Relaxed structures: amorphous Si68B32 oxynitride with 59% N

A learned potential made each cell by melting and quenching, and DFT then relaxed it at 0 K.

A cell of the glass, with its volume free (B14N36O25Si29), relaxed in r2SCAN+rVV10:
104
Lattice="10.9789 0 0 0 10.9789 0 0 0 10.9789" pbc="T T T"
Si 8.299 7.248 0.325
B 5.761 9.943 0.278
N 1.892 0.063 0.561
N 4.765 4.659 0.56
O 9.729 8.245 0.607
B 0.701 10.27 0.842
O 9.279 1.714 0.878
N 3.042 2.495 0.922
B 4.545 5.817 1.503
N 4.9 7.119 1.576
Si 2.323 1.196 1.661
N 6.033 9.712 1.682
Si 4.077 3.654 1.753
N 7.676 7.31 1.86
O 8.485 10.29 1.994
Si 9.691 9.258 2.088
N 0.187 10.046 2.108
Si 6.066 8.028 2.181
Si 9.071 1.856 2.488
N 3.706 5.102 2.603
N 7.385 1.467 2.739
O 4.953 2.643 2.668
Si 7.058 10.729 2.682
O 9.261 3.395 3.052
N 1.839 0.846 3.205
O 10.304 1.121 3.198
B 0.335 0.101 3.298
Si 8.258 7.308 3.452
Si 6.293 2.513 3.594
N 9.492 8.449 3.559
B 3.459 5.919 3.689
O 6.889 4.034 3.776
O 6.728 7.917 3.899
B 2.902 0.456 4.021
Si 8.469 4.288 4.131
N 9.078 5.92 4.078
N 6.42 10.368 4.22
N 3.998 0.121 4.578
B 5.387 0.328 4.624
N 3.276 6.786 4.622
N 0.277 10.364 4.591
Si 10.689 5.981 4.773
Si 10.617 8.798 4.817
N 0.618 7.405 4.858
N 5.876 1.697 5.025
B 6.487 9.098 5.02
N 0.275 4.655 5.47
O 8.573 3.935 5.709
Si 2.187 7.394 5.733
O 5.289 8.761 5.667
O 7.661 9.06 5.854
Si 10.837 10.758 6.207
N 10.214 9.108 6.461
N 2.686 8.882 6.61
Si 5.812 1.921 6.69
N 9.353 0.44 6.835
O 6.789 5.79 6.785
Si 7.647 4.401 6.938
Si 1.177 4.853 6.856
O 2.019 6.255 6.909
Si 8.681 9.726 6.905
Si 4.421 8.674 6.982
N 1.238 0.255 7.12
O 6.554 3.256 7.139
O 4.349 4.821 7.096
O 4.271 2.093 7.176
N 2.024 3.382 7.264
B 2.138 10.015 7.452
O 6.465 0.767 7.617
Si 3.665 3.505 7.706
Si 5.449 5.837 7.738
Si 1.177 1.945 7.791
N 10.508 2.466 7.768
O 4.769 7.286 7.774
B 9.462 1.437 7.88
O 4.879 9.828 8.047
N 0.198 5.186 8.313
N 8.497 4.51 8.388
N 8.066 9.73 8.47
Si 10.087 3.912 8.639
Si 7.359 0.292 8.878
B 0.038 6.421 8.892
N 2.5 10.029 8.875
N 8.628 1.427 9.102
N 5.89 5.208 9.319
N 1.694 1.646 9.421
N 3.886 3.592 9.435
Si 4.101 10.321 9.373
N 10.794 7.542 9.485
B 7.45 9.297 9.665
Si 7.502 4.764 9.791
O 4.215 0.925 9.859
Si 1.466 10.943 9.855
Si 3.197 2.196 10.141
B 4.838 4.504 10.112
O 10.079 3.466 10.204
O 7.455 8.054 10.212
B 10.639 8.59 10.348
N 6.762 10.453 10.283
Si 8.845 2.432 10.498
N 0.176 9.914 10.48
O 7.482 3.349 10.642
O 8.412 5.765 10.735
O 4.554 9.549 10.731

A cell of the glass, with its volume free (B13N35O25Si29), relaxed in r2SCAN+rVV10:
102
Lattice="10.5363 0 0 0 10.5363 0 0 0 10.5363" pbc="T T T"
O 8.352 3.406 0.014
Si 1.835 8.585 0.089
N 3.602 2.652 0.152
N 1.272 6.952 0.217
Si 4.914 8.115 0.178
N 8.035 8.182 0.163
O 0.962 2.825 0.273
N 4.883 6.385 0.317
Si 2.286 3.763 0.36
O 6.048 2.05 0.49
N 7.993 0.598 0.787
N 7.451 5.794 1.079
B 8.31 7.01 1.053
Si 7.514 9.469 1.182
Si 4.875 2.701 1.343
N 5.782 8.901 1.528
Si 5.832 5.689 1.661
Si 0.568 7.341 1.702
O 2.23 4.435 1.806
N 1.449 8.866 1.761
O 5.281 4.171 1.897
N 9.428 7.142 1.86
O 9.642 2.04 2.342
Si 8.534 0.835 2.426
N 8.476 9.621 2.627
O 4.607 1.825 2.691
N 0.721 6.422 3.088
B 9.714 6.49 3.139
N 5.442 6.55 3.066
Si 5.376 8.286 3.112
Si 1.444 4.913 3.171
Si 2.3 9.126 3.285
N 2.467 0.383 3.413
B 10.435 2.445 3.394
N 0.228 3.823 3.701
N 3.68 8.126 3.706
B 1.172 0.272 4.037
N 7.654 0.984 3.962
Si 3.758 1.393 4.001
N 8.882 6.1 4.131
Si 4.06 6.343 4.095
N 2.764 5.225 4.196
O 6.41 8.908 4.227
Si 7.803 9.77 4.178
N 0.184 1.258 4.277
N 0.996 9.391 4.46
O 8.296 3.535 4.567
Si 9.462 4.684 4.685
O 3.503 2.743 4.929
O 4.571 0.291 4.963
Si 7.776 2.167 5.178
Si 3.364 4.295 5.502
N 4.725 5.417 5.5
N 8.809 9.47 5.589
Si 10.526 9.214 5.789
Si 10.438 1.478 5.933
B 5.971 5.427 6.062
B 3.952 10.307 6.066
O 6.511 2.324 6.161
O 0.981 2.606 6.22
O 10.172 4.819 6.192
O 8.918 1.749 6.308
O 2.871 0.489 6.498
N 7.117 5.404 6.641
O 0.351 8.098 6.888
O 4.288 9.218 6.856
N 0.499 0.198 6.979
Si 0.754 4.003 6.996
N 2.419 4.477 7.001
Si 7.888 9.376 7.081
B 1.912 0.775 7.371
N 6.51 10.425 7.372
N 7.607 7.785 7.505
Si 6.374 1.625 7.627
B 7.654 6.296 7.563
B 0.927 7.98 8.137
N 4.963 2.512 8.198
Si 5.211 9.614 8.171
B 2.952 4.834 8.287
O 8.908 9.793 8.295
O 0.114 3.494 8.41
O 1.446 6.754 8.381
N 4.337 5.059 8.494
N 2.118 1.549 8.584
B 5.211 3.889 8.637
Si 10.382 10.273 8.595
O 7.487 1.85 8.782
N 7.987 6.045 8.996
O 4.403 0.196 9.086
N 0.961 9.077 9.131
Si 3.781 1.718 9.184
Si 7.371 7.681 9.219
Si 0.692 2.288 9.334
N 5.753 8.412 9.252
O 10.216 1.047 9.501
N 2.169 4.868 9.573
B 1.554 6.143 9.637
N 6.033 4.408 9.709
B 5.018 5.462 9.739
Si 7.603 4.835 10.178
Si 7.537 1.976 10.394
O 3.425 8.725 10.458

A cell of the glass, with its volume free (B14N36O25Si29), relaxed in r2SCAN+rVV10:
104
Lattice="11.0465 0 0 0 11.0465 0 0 0 11.0465" pbc="T T T"
N 6.475 8.703 0.028
B 9.861 6.772 0.055
N 2.148 7.286 0.15
Si 5.286 9.922 0.202
Si 8.082 9.002 0.461
N 0.103 1.152 0.61
Si 0.861 6.089 0.582
O 10.739 9.563 0.637
O 4.029 9.135 0.866
N 5.947 0.133 1.01
O 1.972 10.824 1.038
B 5.866 1.411 1.096
B 4.421 3.369 1.142
N 10.544 6.948 1.27
Si 3.242 7.815 1.353
N 5.625 2.652 1.612
N 1.388 4.953 1.583
Si 10.282 8.491 1.744
O 4.28 6.61 1.904
O 8.67 8.806 1.96
Si 0.796 0.428 2.099
N 3.372 3.461 2.142
B 2.382 4.584 2.371
O 10.346 0.192 2.788
O 2.708 8.042 2.922
O 0.167 8.786 3.008
B 5.582 2.106 3.109
B 3.334 2.55 3.217
N 4.268 1.423 3.278
Si 3.561 6.678 3.404
N 1.804 0.544 3.559
N 2.707 5.278 3.705
Si 3.458 0.089 3.752
B 9.574 0.467 3.876
O 9.883 6.983 3.876
B 10.603 8.196 4.047
N 6.488 2.284 4.087
O 8.679 10.599 4.38
N 2.512 2.746 4.469
B 1.746 1.555 4.717
N 9.84 1.645 4.677
B 10.052 6.038 4.843
N 4.514 7.073 4.761
N 4.194 10.143 4.879
N 9.939 4.591 5.043
Si 2.783 4.36 5.098
O 10.649 8.914 5.173
Si 9.287 3.088 5.413
Si 4.076 8.522 5.551
Si 6.588 2.036 5.722
B 5.028 6.015 5.664
O 1.185 1.133 5.913
N 4.272 4.806 5.942
Si 8.317 10.415 5.976
N 10.653 6.506 6.076
N 6.776 0.283 6.206
Si 10.628 1.245 6.178
O 7.862 2.974 6.167
O 1.595 4.595 6.215
O 2.582 8.355 6.19
N 8.308 8.642 6.339
N 6.25 6.341 6.426
Si 5.229 10.581 6.355
Si 11.007 4.849 6.466
Si 10.149 8.058 6.453
N 5.41 8.902 6.633
O 10.363 2.786 6.725
O 5.384 2.514 6.772
Si 6.785 7.949 6.812
N 9.736 11.016 6.931
O 4.082 0.042 7.424
Si 4.719 3.888 7.355
Si 1.838 8.164 7.64
N 0.185 8.7 7.656
B 6.4 5.937 7.799
N 0.152 4.764 8.149
N 2.189 6.61 8.347
Si 10.341 10.038 8.276
N 3.304 3.831 8.352
N 5.808 4.8 8.395
Si 1.853 4.906 8.407
O 9.407 6.397 8.36
N 6.96 7.261 8.526
O 8.982 9.202 8.747
N 2.784 8.971 8.855
Si 3.552 10.506 8.87
B 10.457 5.642 8.977
Si 8.622 7.633 9.034
O 2.579 0.591 9.601
N 11.012 10.912 9.552
Si 2.976 7.402 9.681
O 4.893 10.353 9.738
B 3.217 3.909 9.827
N 4.561 6.775 9.922
O 2 4.5 10.056
Si 5.287 5.108 10.052
Si 6.161 7.291 10.216
N 10.707 5.906 10.32
Si 1.321 0.367 10.61
N 8.738 7.591 10.694
N 4.358 3.863 10.768
O 6.605 5.783 10.766
O 8.519 10.556 11.04
Si 10.094 10.938 11.035

A cell of the glass, with its volume free (B13N35O23Si28), relaxed in r2SCAN+rVV10:
99
Lattice="10.2192 0 0 0 10.2192 0 0 0 10.2192" pbc="T T T"
N 5.413 5.431 -0.001
O 3.726 9.685 0.437
N 8.894 5.209 0.542
B 3.449 8.294 0.585
N 1.043 0.125 0.674
N 3.008 4.672 0.902
Si 1.95 6.045 0.972
Si 0.956 1.848 1.123
N 9.185 7.556 1.223
B 9.611 6.12 1.271
N 2.363 7.774 1.324
O 6.658 1.901 1.525
Si 5.65 5.006 1.687
N 2.477 2.347 1.845
B 3.317 3.525 1.754
N 0.657 5.713 1.976
Si 1.439 9.17 1.969
O 7.119 4.52 2.239
O 10.052 1.968 2.347
N 4.711 3.616 2.272
B 9.146 8.511 2.327
O 5.349 6.433 2.409
O 7.917 9.123 2.56
Si 5.618 2.201 2.765
O 4.558 0.98 2.864
Si 2.987 1.293 3.128
N 0.103 8.842 3.073
N 2.127 10.095 3.279
Si 0.538 5.364 3.603
Si 7.861 4.704 3.676
O 9.15 5.661 3.815
B 7.427 9.034 3.823
Si 9.948 2.454 3.918
Si 5.699 6.727 3.957
N 0.888 3.75 4.149
O 6.482 8.111 4.121
N 8.39 3.155 4.282
O 1.465 6.441 4.374
Si 0.815 9.787 4.408
N 6.161 2.073 4.465
O 2.81 2.191 4.484
N 6.588 5.383 4.604
B 2.155 3.373 4.761
O 4.328 6.882 4.771
O 7.913 9.784 4.876
N 0.138 1.127 5.025
B 7.247 2.787 5.116
B 5.481 1.068 5.2
O 2.78 4.209 5.637
Si 1.439 7.088 5.835
O 8.883 7.897 5.843
N 1.28 8.83 5.816
N 5.034 0.077 5.863
B 8.097 9 5.998
Si 6.503 5.084 6.3
Si 4.282 6.801 6.397
N 7.113 3.471 6.473
Si 0.071 1.455 6.754
O 2.748 6.852 6.764
Si 3.716 4.004 6.936
N 4.9 5.24 6.857
N 0.397 6.259 6.886
B 4.873 9.531 7.024
O 4.269 2.454 7.057
N 7.345 6.291 7.12
Si 8.991 6.754 7.074
N 5.144 8.055 7.096
O 0.938 2.796 7.185
B 1.23 9.24 7.231
N 7.503 9.201 7.299
N 8.696 1.521 7.49
N 0.715 0.253 7.7
Si 8.11 3.078 7.775
Si 6.651 7.759 7.805
O 9.214 4.198 8.184
N 4.478 10.125 8.315
Si 8.027 0.176 8.403
Si 4.114 1.619 8.482
N 2.922 4.21 8.455
Si 0.732 6.908 8.5
N 1.405 8.476 8.494
Si 1.647 2.995 8.668
N 9.278 7.113 8.705
O 2.567 1.68 8.988
O 6.775 0.789 9.276
Si 0.499 9.78 9.32
O 7.697 3.072 9.504
N 6.768 7.636 9.53
B 4.32 9.257 9.46
N 4.931 2.702 9.64
N 8.998 9.594 9.552
O 1.402 6.041 9.658
Si 9.294 3.974 9.842
Si 4.094 4.336 9.762
N 4.366 7.779 9.792
B 5.519 6.921 9.917
Si 8.443 7.92 9.929
N 0.471 2.889 9.981
Si 6.456 2.111 10.146

A cell of the glass, with its volume free (B13N33O24Si27), relaxed in r2SCAN+rVV10:
97
Lattice="10.5913 0 0 0 10.5913 0 0 0 10.5913" pbc="T T T"
Si 10.414 8.314 0.033
Si 10.446 3.517 0.23
O 9.326 4.742 0.21
Si 7.642 9.576 0.297
O 8.644 0.242 0.492
Si 7.796 4.34 0.467
N 3.08 2.392 0.571
N 8.757 8.307 0.729
Si 4.816 9.933 0.795
O 1.123 4.215 0.991
Si 8.469 1.677 1.159
N 9.989 2.367 1.442
N 5.187 2.961 1.379
O 6.356 9.827 1.351
Si 2.629 1.109 1.511
N 0.832 8.594 1.463
B 3.789 3.257 1.61
N 3.364 10.197 1.731
B 8.457 7.63 1.98
O 7.462 4.353 2.052
O 7.089 7.45 2.22
N 1.347 0.812 2.541
Si 6.475 3.103 2.474
Si 1.534 4.49 2.547
Si 1.729 9.661 2.478
N 7.541 1.776 2.619
N 3.204 4.029 2.626
O 5.099 5.765 2.762
Si 0.567 7.527 2.823
Si 0.111 1.996 2.947
O 1.348 6.072 2.919
N 9.463 7.181 2.974
Si 6.192 6.77 3.381
N 0.734 3.421 3.667
Si 4.451 4.571 3.695
O 9.557 1.315 3.895
B 8.24 1.777 3.897
N 5.672 3.378 3.91
N 1.387 8.724 3.887
N 7.314 6.206 4.533
Si 8.982 6.441 4.49
O 9.728 5.078 4.834
N 5.437 7.572 4.752
N 7.625 2.322 5.103
B 6.287 2.92 5.112
N 4.012 4.975 5.238
B 4.114 7.928 5.232
Si 0.3 4.035 5.289
N 2.888 7.097 5.481
B 6.609 7.078 5.457
Si 2.042 8.612 5.534
N 3.686 9.3 5.541
B 2.739 5.679 5.584
O 9.338 7.527 5.668
N 1.603 4.838 6.051
O 5.701 3.137 6.318
N 10.139 2.866 6.356
Si 8.448 2.552 6.602
Si 4.842 4.491 6.647
B 8.485 8.055 6.614
O 6.255 10.31 6.713
N 7.143 7.433 6.751
O 1.015 8.868 6.776
Si 4.592 10.094 6.813
N 3.821 0.891 7.275
N 8.871 9.267 7.289
B 2.922 1.79 7.409
B 2.091 4.234 7.378
O 0.352 0.583 7.603
N 1.927 2.711 7.586
N 3.53 4.499 7.666
N 5.877 5.394 7.678
N 8.202 1.285 7.84
Si 0.345 2.188 7.767
O 8.08 3.665 7.818
B 6.507 6.67 7.795
Si 10.515 9.634 7.765
Si 7.532 10.299 7.781
O 4.561 8.915 7.968
N 1.689 5.05 8.76
B 3.127 5.089 8.892
Si 8.467 2.542 8.991
O 6.318 7.196 9.058
Si 5.58 8.614 9.166
N 10.211 2.707 9.278
O 5.221 3.173 9.281
Si 5.465 4.843 9.283
B 0.909 6.011 9.312
N 6.93 9.699 9.31
O 10.586 9.407 9.4
O 4.036 5.446 9.866
N 0.221 6.868 9.96
O 6.669 5.145 10.302
O 4.895 0.64 10.364
Si 4.751 2.227 10.485
N 7.719 2.666 10.534
O 4.648 8.598 10.506

A cell of the glass, with its volume free (B14N36O25Si29), relaxed in r2SCAN+rVV10:
104
Lattice="10.7643 0 0 0 10.7643 0 0 0 10.7643" pbc="T T T"
B 2.16 6.373 0.305
N 7.306 7.502 0.319
Si 0.885 2.583 0.445
N 2.082 1.531 0.524
B 8.465 3.596 0.458
Si 5.507 1.31 0.765
N 3.348 5.845 0.76
O 9.666 7.142 0.927
N 4.373 0.069 1.147
Si 4.378 9.13 1.27
O 6.961 1.203 1.454
N 4.589 2.472 1.59
Si 3.251 1.319 1.658
O 2.884 8.65 1.779
N 8.557 3.454 1.858
Si 7.302 8.297 1.855
N 0.362 3.089 2.05
O 8.112 9.761 2.042
B 4.608 3.662 2.198
B 9.89 3.973 2.271
B 3.465 5.681 2.276
N 5.62 8.559 2.373
Si 7.849 2.043 2.487
Si 9.78 6.948 2.483
N 4.418 4.798 2.79
O 0.301 7.881 2.787
N 9.997 5.299 2.855
Si 1.905 7.988 2.92
N 9.044 1.007 3.122
N 8.221 7.456 3.087
B 8.772 10.338 3.137
N 2.515 6.385 3.218
N 2.828 1.581 3.344
Si 1.383 2.558 3.561
O 6.817 2.607 3.666
Si 5.387 8.966 4.045
O 4.763 10.49 3.976
B 8.046 8.44 4.119
O 1.826 3.959 4.244
O 1.948 9.023 4.166
N 9.027 9.517 4.323
O 9.466 3.409 4.408
Si 9.763 4.993 4.519
Si 3.871 0.941 4.619
Si 9.57 1.773 4.584
Si 1.876 5.54 4.646
O 6.829 8.69 4.72
N 0.499 1.66 4.807
N 4.246 8.268 5.15
Si 6.803 2.363 5.257
N 0.296 5.847 5.256
N 5.794 5.934 5.425
N 8.739 5.91 5.53
Si 2.841 9.241 5.491
N 8.245 1.429 5.593
Si 4.379 6.62 5.593
N 5.204 1.683 5.652
N 2.796 0.217 5.769
B 9.981 6.677 5.888
N 2.908 5.849 6.03
Si 9.393 9.553 5.999
Si 7.193 5.511 6.147
Si 1.182 0.842 6.186
O 7.148 3.724 6.207
N 10.071 7.993 6.412
N 0.13 10.314 6.463
B 5.29 0.745 6.708
O 2.166 8.529 6.775
B 8.112 0.851 6.912
N 8.207 10.168 7.083
Si 0.625 8.837 7.171
N 5.504 10.559 7.538
O 1.133 1.703 7.61
O 1.829 3.901 7.645
Si 2.203 5.482 7.597
B 7.568 3.255 7.71
O 7.209 5.914 7.72
N 7.639 1.766 7.875
O 8.956 3.804 7.853
O 0.843 6.291 7.949
Si 6.901 9.841 8.174
B 1.176 2.892 8.284
N 6.439 3.836 8.584
B 6.421 5.265 8.633
O 6.537 8.328 8.581
O 3.229 5.814 8.79
O 0.541 8.738 8.777
O 9.419 6.991 9.206
Si 0.27 7.192 9.209
Si 9.49 3.643 9.359
Si 7.474 1.397 9.54
B 5.531 3.123 9.459
N 0.413 3.164 9.611
N 5.656 6.019 9.613
O 7.45 10.532 9.6
O 4.373 3.737 9.918
N 5.871 1.838 9.971
Si 4.166 5.333 10.031
Si 6.03 7.644 9.951
N 8.584 2.468 10.282
N 8.824 4.813 10.497
Si 8.699 6.542 10.585
N 1.069 6.755 10.573
O 4.771 8.444 10.604
